Relaxed structures: P63mc GaN(0001)B on Pnma SrH2(001)

8 cells of GaN(0001)B on 3 of SrH2(001), with [11-20] along [100]; the film is strained by +4.3% and −0.7% in the plane and −0.8% along its normal. The learned potential PET-MAD placed the film on the substrate, for up to three pairs of terminations. DFT then relaxed up to 6 Å on each side of the interface, with the rest of the substrate held and the rest of the film rigid, and the same atoms of each slab alone.

The interface (72 Ga, 60 H, 72 N and 30 Sr atoms), relaxed in r2SCAN+rVV10:
234
Lattice="0 6.319 0 -11.494 0 0 0 0 53.76" pbc="T T F"
H -10.528 6.107 6.952
H -6.697 6.107 6.952
H -2.866 6.107 6.952
Sr -8.618 4.748 7.347
Sr -4.787 4.748 7.347
Sr -0.955 4.748 7.347
H -8.62 2.343 7.403
H -4.789 2.343 7.403
H -0.958 2.343 7.403
H -10.537 4.014 8.586
H -6.705 4.014 8.586
H -2.874 4.014 8.586
Sr -10.535 1.609 8.741
Sr -6.704 1.609 8.741
Sr -2.872 1.609 8.741
H -8.623 6.146 9.368
H -4.792 6.146 9.368
H -0.961 6.146 9.368
H -8.622 3.001 10.37
H -4.791 3.001 10.37
H -0.96 3.001 10.37
Sr -10.536 4.798 10.842
Sr -6.704 4.798 10.842
Sr -2.873 4.798 10.842
H -10.536 0.925 11.116
H -6.705 0.925 11.116
H -2.873 0.925 11.116
H -8.62 5.398 12.141
H -4.789 5.398 12.141
H -0.958 5.398 12.141
Sr -8.62 1.513 12.443
Sr -4.789 1.513 12.443
Sr -0.958 1.513 12.443
H -10.536 3.328 12.921
H -6.705 3.328 12.921
H -2.874 3.328 12.921
H -10.536 0.169 13.968
H -6.705 0.169 13.968
H -2.874 0.169 13.968
Sr -8.62 4.673 14.446
Sr -4.789 4.673 14.446
Sr -0.958 4.673 14.446
H -8.62 2.239 14.748
H -4.789 2.239 14.748
H -0.958 2.239 14.748
H -10.536 4.08 15.784
H -6.705 4.08 15.784
H -2.874 4.08 15.784
Sr -10.536 1.646 16.086
Sr -6.705 1.646 16.086
Sr -2.874 1.646 16.086
H -8.62 6.15 16.564
H -4.789 6.15 16.564
H -0.958 6.15 16.564
H -8.62 2.991 17.611
H -4.789 2.991 17.611
H -0.958 2.991 17.611
Sr -10.536 4.806 18.089
Sr -6.705 4.806 18.089
Sr -2.874 4.806 18.089
H -10.536 0.921 18.391
H -6.705 0.921 18.391
H -2.874 0.921 18.391
H -0.964 5.439 19.276
H -8.607 5.374 19.428
H -4.794 5.386 19.422
Sr -8.635 1.487 19.776
Sr -4.779 1.494 19.772
Sr -0.952 1.46 19.766
H -10.529 3.35 20.185
H -2.881 3.359 20.194
H -6.699 3.336 20.334
H -10.528 6.279 21.102
H -6.701 0.128 21.172
H -2.879 6.312 21.178
Sr -0.948 4.572 21.398
Sr -8.706 4.667 21.682
Sr -4.708 4.671 21.663
H -0.953 2.236 22.094
H -8.752 2.293 22.232
H -4.653 2.304 22.225
H -6.688 4.057 23.004
H -11.134 4.183 23.409
H -2.198 4.189 23.434
H -0.914 6.247 23.376
Sr -6.701 1.803 23.519
H -7.956 6.007 23.609
H -5.414 6.016 23.584
Sr -2.825 1.635 23.937
Sr -10.524 1.665 24.092
Ga -6.68 5.178 24.217
Ga -0.907 4.864 24.254
N -9.592 0.13 25.915
N -3.741 0.154 25.928
N -6.659 1.649 25.928
N -0.93 1.7 25.884
N -9.554 3.212 25.888
N -3.771 3.2 25.901
N -6.667 4.825 26.006
N -0.932 4.847 26.076
Ga -5.625 3.194 26.545
Ga -8.683 4.834 26.515
Ga -2.92 4.832 26.54
Ga -11.424 0.15 26.635
Ga -5.595 0.157 26.587
Ga -8.534 1.665 26.579
Ga -11.409 3.229 26.619
Ga -2.793 1.688 26.719
N -5.656 0.099 28.539
N -8.534 1.679 28.543
N -5.665 3.259 28.517
N -8.548 4.839 28.5
N -2.803 4.836 28.523
N -11.42 0.108 28.566
N -2.782 1.685 28.619
N -11.41 3.263 28.554
Ga -9.516 0.098 29.147
Ga -6.652 1.682 29.146
Ga -9.513 3.262 29.149
Ga -6.663 4.837 29.128
Ga -3.781 0.086 29.164
Ga -0.895 1.688 29.181
Ga -3.793 3.275 29.162
Ga -0.925 4.841 29.15
N -9.545 0.102 31.105
N -3.798 0.102 31.105
N -6.672 1.682 31.105
N -0.925 1.682 31.105
N -9.545 3.261 31.105
N -3.798 3.261 31.105
N -6.672 4.841 31.105
N -0.925 4.841 31.105
Ga -11.43 0.102 31.718
Ga -5.683 0.102 31.718
Ga -8.557 1.682 31.718
Ga -2.81 1.682 31.718
Ga -11.43 3.261 31.718
Ga -5.683 3.261 31.718
Ga -8.557 4.841 31.718
Ga -2.81 4.841 31.718
N -11.415 0.101 33.674
N -5.668 0.101 33.674
N -8.542 1.681 33.674
N -2.795 1.681 33.674
N -11.415 3.26 33.674
N -5.668 3.26 33.674
N -8.542 4.84 33.674
N -2.795 4.84 33.674
Ga -9.53 0.101 34.288
Ga -3.783 0.101 34.288
Ga -6.657 1.681 34.288
Ga -0.91 1.681 34.288
Ga -9.53 3.261 34.288
Ga -3.783 3.261 34.288
Ga -6.657 4.84 34.288
Ga -0.91 4.84 34.288
N -9.545 0.102 36.246
N -3.798 0.102 36.246
N -6.672 1.682 36.246
N -0.925 1.682 36.246
N -9.545 3.261 36.246
N -3.798 3.261 36.246
N -6.672 4.841 36.246
N -0.925 4.841 36.246
Ga -11.43 0.102 36.858
Ga -5.683 0.102 36.858
Ga -8.557 1.682 36.858
Ga -2.81 1.682 36.858
Ga -11.43 3.261 36.858
Ga -5.683 3.261 36.858
Ga -8.557 4.841 36.858
Ga -2.81 4.841 36.858
N -11.415 0.101 38.815
N -5.668 0.101 38.815
N -8.542 1.681 38.815
N -2.795 1.681 38.815
N -11.415 3.26 38.815
N -5.668 3.26 38.815
N -8.542 4.84 38.815
N -2.795 4.84 38.815
Ga -9.53 0.101 39.428
Ga -3.783 0.101 39.428
Ga -6.657 1.681 39.428
Ga -0.91 1.681 39.428
Ga -9.53 3.261 39.428
Ga -3.783 3.261 39.428
Ga -6.657 4.84 39.428
Ga -0.91 4.84 39.428
N -9.545 0.102 41.386
N -3.798 0.102 41.386
N -6.672 1.682 41.386
N -0.925 1.682 41.386
N -9.545 3.261 41.386
N -3.798 3.261 41.386
N -6.672 4.841 41.386
N -0.925 4.841 41.386
Ga -11.43 0.102 41.999
Ga -5.683 0.102 41.999
Ga -8.557 1.682 41.999
Ga -2.81 1.682 41.999
Ga -11.43 3.261 41.999
Ga -5.683 3.261 41.999
Ga -8.557 4.841 41.999
Ga -2.81 4.841 41.999
N -11.414 0.098 43.932
N -5.667 3.258 43.932
N -5.667 0.099 43.96
N -8.543 1.678 43.955
N -2.796 1.679 43.955
N -11.414 3.258 43.96
N -8.543 4.838 43.955
N -2.796 4.837 43.955
Ga -3.785 0.099 44.476
Ga -9.531 3.259 44.476
Ga -9.569 0.099 44.596
Ga -0.889 1.643 44.6
Ga -6.636 1.714 44.601
Ga -3.822 3.259 44.596
Ga -6.636 4.803 44.6
Ga -0.889 4.874 44.601
N -9.517 0.098 46.531
N -6.689 1.663 46.53
N -0.944 1.695 46.529
N -3.77 3.257 46.531
N -0.942 4.822 46.53
N -6.691 4.855 46.529
N -3.793 0.098 46.551
N -9.54 3.257 46.551
Ga -5.727 0.099 46.801
Ga -8.521 1.625 46.795
Ga -2.775 1.73 46.796
Ga -11.474 3.258 46.801
Ga -2.774 4.785 46.795
Ga -8.522 4.89 46.796

The strained slab of P63mc GaN(0001)B alone (72 Ga and 72 N atoms), relaxed in r2SCAN+rVV10:
144
Lattice="0 6.319 0 -11.494 0 0 0 0 35.84" pbc="T T F"
Ga -7.609 0.121 7.01
Ga -1.861 3.281 7.029
N -9.383 0.121 7.957
N -6.734 1.605 7.978
N -0.987 1.797 7.979
N -3.634 3.281 7.955
N -0.986 4.765 7.98
N -6.734 4.957 7.98
N -3.817 0.121 8.084
N -9.561 3.28 8.085
Ga -11.427 0.121 8.331
Ga -5.685 3.281 8.329
Ga -5.578 0.122 8.697
Ga -2.884 1.596 8.71
Ga -8.627 1.803 8.708
Ga -11.319 3.28 8.699
Ga -8.628 4.758 8.709
Ga -2.884 4.966 8.711
N -11.409 0.121 10.415
N -5.661 3.28 10.414
N -5.669 0.121 10.633
N -8.536 1.7 10.637
N -2.79 1.7 10.637
N -11.416 3.28 10.634
N -8.536 4.86 10.637
N -2.789 4.86 10.637
Ga -9.543 0.12 11.174
Ga -3.784 0.12 11.216
Ga -6.644 1.717 11.171
Ga -0.898 1.683 11.172
Ga -9.53 3.28 11.216
Ga -3.797 3.28 11.175
Ga -6.643 4.843 11.171
Ga -0.897 4.876 11.171
N -9.544 0.119 13.139
N -3.797 0.119 13.139
N -6.671 1.699 13.139
N -0.924 1.699 13.139
N -9.544 3.278 13.139
N -3.797 3.278 13.139
N -6.671 4.858 13.139
N -0.924 4.858 13.139
Ga -11.429 0.119 13.751
Ga -5.682 0.119 13.751
Ga -8.556 1.699 13.751
Ga -2.808 1.699 13.751
Ga -11.429 3.279 13.751
Ga -5.682 3.279 13.751
Ga -8.556 4.858 13.751
Ga -2.808 4.858 13.751
N -11.414 0.118 15.708
N -5.667 0.118 15.708
N -8.541 1.698 15.708
N -2.794 1.698 15.708
N -11.414 3.277 15.708
N -5.667 3.277 15.708
N -8.541 4.857 15.708
N -2.794 4.857 15.708
Ga -9.529 0.118 16.322
Ga -3.782 0.118 16.322
Ga -6.656 1.698 16.322
Ga -0.909 1.698 16.322
Ga -9.529 3.278 16.322
Ga -3.782 3.278 16.322
Ga -6.656 4.858 16.322
Ga -0.909 4.858 16.322
N -9.544 0.119 18.279
N -3.797 0.119 18.279
N -6.671 1.699 18.279
N -0.924 1.699 18.279
N -9.544 3.278 18.279
N -3.797 3.278 18.279
N -6.671 4.858 18.279
N -0.924 4.858 18.279
Ga -11.429 0.119 18.892
Ga -5.682 0.119 18.892
Ga -8.556 1.699 18.892
Ga -2.808 1.699 18.892
Ga -11.429 3.279 18.892
Ga -5.682 3.279 18.892
Ga -8.556 4.858 18.892
Ga -2.808 4.858 18.892
N -11.414 0.118 20.848
N -5.667 0.118 20.848
N -8.541 1.698 20.848
N -2.794 1.698 20.848
N -11.414 3.277 20.848
N -5.667 3.277 20.848
N -8.541 4.857 20.848
N -2.794 4.857 20.848
Ga -9.529 0.118 21.462
Ga -3.782 0.118 21.462
Ga -6.656 1.698 21.462
Ga -0.909 1.698 21.462
Ga -9.529 3.278 21.462
Ga -3.782 3.278 21.462
Ga -6.656 4.858 21.462
Ga -0.909 4.858 21.462
N -9.544 0.119 23.42
N -3.797 0.119 23.42
N -6.671 1.699 23.42
N -0.924 1.699 23.42
N -9.544 3.278 23.42
N -3.797 3.278 23.42
N -6.671 4.858 23.42
N -0.924 4.858 23.42
Ga -11.429 0.119 24.032
Ga -5.682 0.119 24.032
Ga -8.556 1.699 24.032
Ga -2.808 1.699 24.032
Ga -11.429 3.279 24.032
Ga -5.682 3.279 24.032
Ga -8.556 4.858 24.032
Ga -2.808 4.858 24.032
N -11.413 0.116 25.966
N -5.666 0.116 25.994
N -8.542 1.695 25.989
N -2.795 1.696 25.988
N -11.413 3.275 25.994
N -5.666 3.275 25.966
N -8.542 4.855 25.988
N -2.795 4.854 25.989
Ga -3.784 0.116 26.51
Ga -9.53 3.276 26.51
Ga -9.568 0.116 26.63
Ga -6.635 1.731 26.634
Ga -0.887 1.661 26.634
Ga -3.821 3.276 26.63
Ga -6.635 4.82 26.634
Ga -0.887 4.891 26.634
N -9.515 0.115 28.564
N -3.792 0.115 28.585
N -6.688 1.68 28.563
N -0.943 1.713 28.563
N -9.539 3.275 28.585
N -3.768 3.275 28.564
N -0.941 4.839 28.563
N -6.69 4.872 28.563
Ga -5.726 0.116 28.835
Ga -8.52 1.643 28.829
Ga -2.774 1.747 28.829
Ga -11.473 3.275 28.835
Ga -2.772 4.802 28.829
Ga -8.521 4.907 28.829

The interface (72 Ga, 60 H, 72 N and 30 Sr atoms), relaxed in r2SCAN+rVV10:
234
Lattice="0 6.319 0 -11.494 0 0 0 0 56" pbc="T T F"
H -10.528 6.107 7.361
H -6.697 6.107 7.361
H -2.866 6.107 7.361
H -8.62 2.343 7.812
H -4.789 2.343 7.812
H -0.958 2.343 7.812
Sr -8.618 4.748 7.756
Sr -4.787 4.748 7.756
Sr -0.955 4.748 7.756
H -10.537 4.014 8.995
H -6.705 4.014 8.995
H -2.874 4.014 8.995
Sr -10.535 1.609 9.15
Sr -6.704 1.609 9.15
Sr -2.872 1.609 9.15
H -8.623 6.146 9.777
H -4.792 6.146 9.777
H -0.961 6.146 9.777
H -8.622 3.001 10.779
H -4.791 3.001 10.779
H -0.96 3.001 10.779
Sr -10.536 4.798 11.252
Sr -6.704 4.798 11.252
Sr -2.873 4.798 11.252
H -10.536 0.925 11.525
H -6.705 0.925 11.525
H -2.873 0.925 11.525
H -8.62 5.398 12.55
H -4.789 5.398 12.55
H -0.958 5.398 12.55
Sr -8.62 1.513 12.852
Sr -4.789 1.513 12.852
Sr -0.958 1.513 12.852
H -10.536 3.328 13.33
H -6.705 3.328 13.33
H -2.874 3.328 13.33
H -10.536 0.169 14.377
H -6.705 0.169 14.377
H -2.874 0.169 14.377
Sr -8.62 4.673 14.855
Sr -4.789 4.673 14.855
Sr -0.958 4.673 14.855
H -8.62 2.239 15.157
H -4.789 2.239 15.157
H -0.958 2.239 15.157
H -10.536 4.08 16.193
H -6.705 4.08 16.193
H -2.874 4.08 16.193
Sr -10.536 1.646 16.495
Sr -6.705 1.646 16.495
Sr -2.874 1.646 16.495
H -8.62 6.15 16.973
H -4.789 6.15 16.973
H -0.958 6.15 16.973
H -8.62 2.991 18.02
H -4.789 2.991 18.02
H -0.958 2.991 18.02
Sr -10.536 4.806 18.498
Sr -6.705 4.806 18.498
Sr -2.874 4.806 18.498
H -10.536 0.921 18.8
H -6.705 0.921 18.8
H -2.874 0.921 18.8
H -4.771 5.419 19.787
H -0.984 5.41 19.802
H -8.612 5.41 19.882
Sr -4.791 1.496 20.143
Sr -0.956 1.515 20.133
Sr -8.617 1.546 20.185
H -10.614 3.3 20.575
H -6.599 3.331 20.555
H -2.893 3.338 20.68
H -10.712 0.269 21.593
H -6.523 0.176 21.662
H -2.891 0.242 21.751
Sr -4.822 4.62 21.998
Sr -0.978 4.691 22.046
Sr -8.575 4.769 22.233
H -4.808 2.209 22.524
H -0.985 2.247 22.5
H -8.485 2.449 22.456
H -10.61 4.162 23.253
H -8.667 0.334 23.488
H -2.957 4.356 23.503
H -6.543 4.072 23.567
Sr -10.413 1.827 23.672
Sr -2.887 1.979 23.846
Sr -6.729 1.484 23.876
H -4.303 4.542 25.152
N -4.32 1.424 26.02
N -9.98 1.45 26.142
N -1.421 2.894 26.06
N -7.127 6.212 26.108
N -9.95 4.482 26.162
N -4.32 4.542 26.176
H -1.862 6.095 26.242
Ga -8.081 4.601 26.634
Ga -5.367 2.939 26.721
Ga -11.014 2.988 26.724
Ga -2.41 4.44 26.691
Ga -5.303 6.192 26.698
Ga -8.112 1.431 26.762
Ga -2.522 1.482 26.81
Ga -10.562 6.111 26.765
N -2.4 4.546 28.647
N -8.145 1.415 28.715
N -2.412 1.381 28.712
N -11.039 2.977 28.705
N -5.274 2.977 28.68
N -8.122 4.562 28.661
N -11.017 6.137 28.662
N -5.26 6.138 28.674
Ga -10.038 1.417 29.292
Ga -4.309 1.389 29.302
Ga -7.16 2.996 29.295
Ga -1.401 2.976 29.293
Ga -10.013 4.537 29.271
Ga -4.289 4.563 29.282
Ga -7.149 6.137 29.275
Ga -1.401 6.117 29.277
N -10.011 1.397 31.241
N -4.264 1.397 31.241
N -7.138 2.977 31.241
N -1.391 2.977 31.241
N -10.011 4.556 31.241
N -4.264 4.556 31.241
N -7.138 6.136 31.241
N -1.391 6.136 31.241
Ga -8.127 1.397 31.854
Ga -2.38 1.397 31.854
Ga -11 2.977 31.854
Ga -5.253 2.977 31.854
Ga -8.127 4.557 31.854
Ga -2.38 4.557 31.854
Ga -11 6.137 31.854
Ga -5.253 6.137 31.854
N -8.142 1.398 33.812
N -2.395 1.398 33.812
N -11.015 2.978 33.812
N -5.268 2.978 33.812
N -8.142 4.557 33.812
N -2.395 4.557 33.812
N -11.015 6.137 33.812
N -5.268 6.137 33.812
Ga -10.026 1.398 34.425
Ga -4.279 1.398 34.425
Ga -7.153 2.978 34.425
Ga -1.406 2.978 34.425
Ga -10.026 4.557 34.425
Ga -4.279 4.557 34.425
Ga -7.153 6.137 34.425
Ga -1.406 6.137 34.425
N -10.011 1.397 36.381
N -4.264 1.397 36.381
N -7.138 2.977 36.381
N -1.391 2.977 36.381
N -10.011 4.556 36.381
N -4.264 4.556 36.381
N -7.138 6.136 36.381
N -1.391 6.136 36.381
Ga -8.127 1.397 36.995
Ga -2.38 1.397 36.995
Ga -11 2.977 36.995
Ga -5.253 2.977 36.995
Ga -8.127 4.557 36.995
Ga -2.38 4.557 36.995
Ga -11 6.137 36.995
Ga -5.253 6.137 36.995
N -8.142 1.398 38.953
N -2.395 1.398 38.953
N -11.015 2.978 38.953
N -5.268 2.978 38.953
N -8.142 4.557 38.953
N -2.395 4.557 38.953
N -11.015 6.137 38.953
N -5.268 6.137 38.953
Ga -10.026 1.398 39.565
Ga -4.279 1.398 39.565
Ga -7.153 2.978 39.565
Ga -1.406 2.978 39.565
Ga -10.026 4.557 39.565
Ga -4.279 4.557 39.565
Ga -7.153 6.137 39.565
Ga -1.406 6.137 39.565
N -10.011 1.397 41.522
N -4.264 1.397 41.522
N -7.138 2.977 41.522
N -1.391 2.977 41.522
N -10.011 4.556 41.522
N -4.264 4.556 41.522
N -7.138 6.136 41.522
N -1.391 6.136 41.522
Ga -8.127 1.397 42.135
Ga -2.38 1.397 42.135
Ga -11 2.977 42.135
Ga -5.253 2.977 42.135
Ga -8.127 4.557 42.135
Ga -2.38 4.557 42.135
Ga -11 6.137 42.135
Ga -5.253 6.137 42.135
N -8.164 1.357 44.086
N -2.417 1.432 44.086
N -5.22 2.974 44.081
N -2.417 4.516 44.086
N -8.164 4.591 44.086
N -10.967 6.133 44.081
N -11.015 2.974 44.211
N -5.268 6.133 44.211
Ga -7.147 2.974 44.473
Ga -1.4 6.134 44.473
Ga -10.009 1.367 44.755
Ga -4.261 1.421 44.756
Ga -1.437 2.975 44.761
Ga -4.262 4.527 44.755
Ga -10.009 4.58 44.756
Ga -7.184 6.134 44.761
N -7.118 2.97 46.29
N -1.371 6.13 46.29
N -9.996 1.358 46.86
N -4.248 1.426 46.863
N -1.416 2.972 46.865
N -4.249 4.517 46.86
N -9.995 4.586 46.863
N -7.163 6.131 46.865
Ga -10.992 2.971 47.032
Ga -5.245 6.131 47.032
Ga -2.246 1.204 47.372
Ga -7.995 1.581 47.371
Ga -5.478 2.973 47.353
Ga -7.993 4.363 47.372
Ga -2.248 4.74 47.371
Ga -11.225 6.132 47.353
N -7.187 2.972 48.67
N -1.44 6.132 48.67

The strained slab of P63mc GaN(0001)B alone (72 Ga and 72 N atoms), relaxed in r2SCAN+rVV10:
144
Lattice="0 6.319 0 -11.494 0 0 0 0 35.84" pbc="T T F"
N -10.013 1.447 6.709
N -4.267 1.369 6.71
N -1.366 2.988 6.73
N -10.014 4.528 6.71
N -4.267 4.607 6.71
N -7.113 6.147 6.73
Ga -8.249 1.215 7.232
Ga -2.503 1.602 7.232
Ga -11.003 2.988 7.191
Ga -4.959 2.988 7.243
Ga -2.502 4.375 7.232
Ga -8.25 4.761 7.232
Ga -10.706 6.147 7.243
Ga -5.256 6.147 7.191
N -8.132 1.425 9.188
N -2.385 1.391 9.187
N -11.018 2.988 9.224
N -5.286 2.987 9.183
N -8.132 4.55 9.187
N -2.385 4.584 9.188
N -11.033 6.147 9.183
N -5.271 6.147 9.224
Ga -10.039 1.431 9.775
Ga -4.292 1.384 9.775
Ga -7.15 2.987 9.783
Ga -1.38 2.987 9.77
Ga -10.039 4.543 9.775
Ga -4.292 4.591 9.775
Ga -7.127 6.147 9.77
Ga -1.403 6.147 9.783
N -10.007 1.407 11.74
N -4.26 1.407 11.74
N -7.133 2.987 11.74
N -1.386 2.987 11.74
N -10.007 4.567 11.74
N -4.26 4.567 11.74
N -7.133 6.147 11.74
N -1.386 6.147 11.74
Ga -8.122 1.408 12.354
Ga -2.375 1.408 12.354
Ga -10.995 2.987 12.354
Ga -5.248 2.987 12.354
Ga -8.122 4.567 12.354
Ga -2.375 4.567 12.354
Ga -10.995 6.147 12.354
Ga -5.248 6.147 12.354
N -8.137 1.408 14.312
N -2.39 1.408 14.312
N -11.01 2.988 14.312
N -5.263 2.988 14.312
N -8.137 4.568 14.312
N -2.39 4.568 14.312
N -11.01 6.148 14.312
N -5.263 6.148 14.312
Ga -10.021 1.408 14.924
Ga -4.275 1.408 14.924
Ga -7.148 2.988 14.924
Ga -1.401 2.988 14.924
Ga -10.021 4.568 14.924
Ga -4.275 4.568 14.924
Ga -7.148 6.148 14.924
Ga -1.401 6.148 14.924
N -10.007 1.407 16.881
N -4.26 1.407 16.881
N -7.133 2.987 16.881
N -1.386 2.987 16.881
N -10.007 4.567 16.881
N -4.26 4.567 16.881
N -7.133 6.147 16.881
N -1.386 6.147 16.881
Ga -8.122 1.408 17.495
Ga -2.375 1.408 17.495
Ga -10.995 2.987 17.495
Ga -5.248 2.987 17.495
Ga -8.122 4.567 17.495
Ga -2.375 4.567 17.495
Ga -10.995 6.147 17.495
Ga -5.248 6.147 17.495
N -8.137 1.408 19.452
N -2.39 1.408 19.452
N -11.01 2.988 19.452
N -5.263 2.988 19.452
N -8.137 4.568 19.452
N -2.39 4.568 19.452
N -11.01 6.148 19.452
N -5.263 6.148 19.452
Ga -10.021 1.408 20.065
Ga -4.275 1.408 20.065
Ga -7.148 2.988 20.065
Ga -1.401 2.988 20.065
Ga -10.021 4.568 20.065
Ga -4.275 4.568 20.065
Ga -7.148 6.148 20.065
Ga -1.401 6.148 20.065
N -10.007 1.407 22.021
N -4.26 1.407 22.021
N -7.133 2.987 22.021
N -1.386 2.987 22.021
N -10.007 4.567 22.021
N -4.26 4.567 22.021
N -7.133 6.147 22.021
N -1.386 6.147 22.021
Ga -8.122 1.408 22.635
Ga -2.375 1.408 22.635
Ga -10.995 2.987 22.635
Ga -5.248 2.987 22.635
Ga -8.122 4.567 22.635
Ga -2.375 4.567 22.635
Ga -10.995 6.147 22.635
Ga -5.248 6.147 22.635
N -8.159 1.367 24.585
N -2.412 1.442 24.585
N -5.215 2.984 24.58
N -2.412 4.527 24.585
N -8.159 4.602 24.585
N -10.962 6.144 24.58
N -11.01 2.984 24.711
N -5.263 6.144 24.711
Ga -7.142 2.985 24.973
Ga -1.395 6.144 24.973
Ga -10.004 1.378 25.254
Ga -4.257 1.431 25.256
Ga -1.433 2.985 25.261
Ga -4.257 4.537 25.254
Ga -10.004 4.591 25.256
Ga -7.179 6.145 25.261
N -7.113 2.981 26.79
N -1.366 6.14 26.79
N -9.991 1.368 27.36
N -4.244 1.437 27.363
N -1.411 2.982 27.365
N -4.244 4.527 27.36
N -9.991 4.596 27.363
N -7.158 6.142 27.365
Ga -10.988 2.982 27.531
Ga -5.241 6.141 27.531
Ga -2.241 1.214 27.872
Ga -7.99 1.591 27.871
Ga -5.473 2.983 27.852
Ga -7.988 4.374 27.872
Ga -2.243 4.751 27.871
Ga -11.22 6.143 27.852
N -7.182 2.983 29.17
N -1.435 6.142 29.17
